Relaxed structures: Pnnm RuAs2(010) on F-43m AlP(110)

4 cells of RuAs2(010) on 3 of AlP(110), with [100] along [001]; the film is strained by +0.7% and −3.1% in the plane and +0.3% along its normal. The learned potential PET-MAD placed the film on the substrate, for up to three pairs of terminations. DFT then relaxed up to 6 Å on each side of the interface, with the rest of the substrate held and the rest of the film rigid, and the same atoms of each slab alone.

The strained slab of Pnnm RuAs2(010) alone (64 As and 32 Ru atoms), relaxed in r2SCAN+rVV10:
96
Lattice="0 5.4636 0 -11.59 0 0 0 0 38.4" pbc="T T F"
As -9.2 1.488 7.451
As -6.302 1.488 7.451
As -3.405 1.488 7.451
As -0.507 1.488 7.451
Ru -10.649 3.228 8.477
Ru -7.751 3.228 8.477
Ru -4.854 3.228 8.477
Ru -1.956 3.228 8.477
As -9.2 5.11 9.146
As -6.302 5.11 9.146
As -3.405 5.11 9.146
As -0.507 5.11 9.146
As -10.649 2.364 10.624
As -7.751 2.364 10.624
As -4.854 2.364 10.624
As -1.956 2.364 10.624
Ru -9.2 0.56 11.448
Ru -6.302 0.56 11.448
Ru -3.405 0.56 11.448
Ru -0.507 0.56 11.448
As -10.649 4.232 12.277
As -7.751 4.231 12.277
As -4.854 4.231 12.277
As -1.956 4.231 12.277
As -9.2 1.48 13.712
As -6.302 1.48 13.712
As -3.405 1.48 13.712
As -0.507 1.48 13.712
Ru -10.648 3.294 14.544
Ru -7.751 3.294 14.544
Ru -4.853 3.294 14.544
Ru -1.956 3.294 14.544
As -9.2 5.107 15.377
As -6.302 5.107 15.377
As -3.405 5.107 15.377
As -0.507 5.107 15.377
As -10.648 2.376 16.817
As -7.75 2.376 16.817
As -4.853 2.376 16.817
As -1.955 2.376 16.817
Ru -9.199 0.563 17.65
Ru -6.301 0.563 17.65
Ru -3.404 0.563 17.65
Ru -0.506 0.563 17.65
As -10.648 4.213 18.483
As -7.751 4.213 18.483
As -4.853 4.213 18.483
As -1.956 4.213 18.483
As -9.2 1.48 19.923
As -6.302 1.48 19.923
As -3.405 1.48 19.923
As -0.507 1.48 19.923
Ru -10.648 3.294 20.755
Ru -7.751 3.294 20.755
Ru -4.853 3.294 20.755
Ru -1.956 3.294 20.755
As -9.2 5.107 21.588
As -6.302 5.107 21.588
As -3.405 5.107 21.588
As -0.507 5.107 21.588
As -10.648 2.376 23.029
As -7.75 2.376 23.029
As -4.853 2.376 23.029
As -1.955 2.376 23.029
Ru -9.199 0.563 23.861
Ru -6.301 0.563 23.861
Ru -3.404 0.563 23.861
Ru -0.506 0.563 23.861
As -10.648 4.213 24.694
As -7.751 4.213 24.694
As -4.853 4.213 24.694
As -1.956 4.213 24.694
As -9.197 1.494 26.119
As -6.299 1.494 26.119
As -3.402 1.494 26.119
As -0.504 1.494 26.119
Ru -10.646 3.283 26.953
Ru -7.748 3.283 26.953
Ru -4.851 3.283 26.953
Ru -1.953 3.283 26.953
As -9.197 5.095 27.765
As -6.299 5.095 27.765
As -3.402 5.095 27.765
As -0.504 5.095 27.765
As -10.642 2.343 29.238
As -7.745 2.343 29.238
As -4.847 2.343 29.238
As -1.95 2.343 29.238
Ru -9.198 0.485 29.944
Ru -6.301 0.485 29.944
Ru -3.403 0.485 29.944
Ru -0.506 0.485 29.944
As -10.645 4.191 30.919
As -7.748 4.191 30.919
As -4.85 4.191 30.919
As -1.953 4.191 30.919
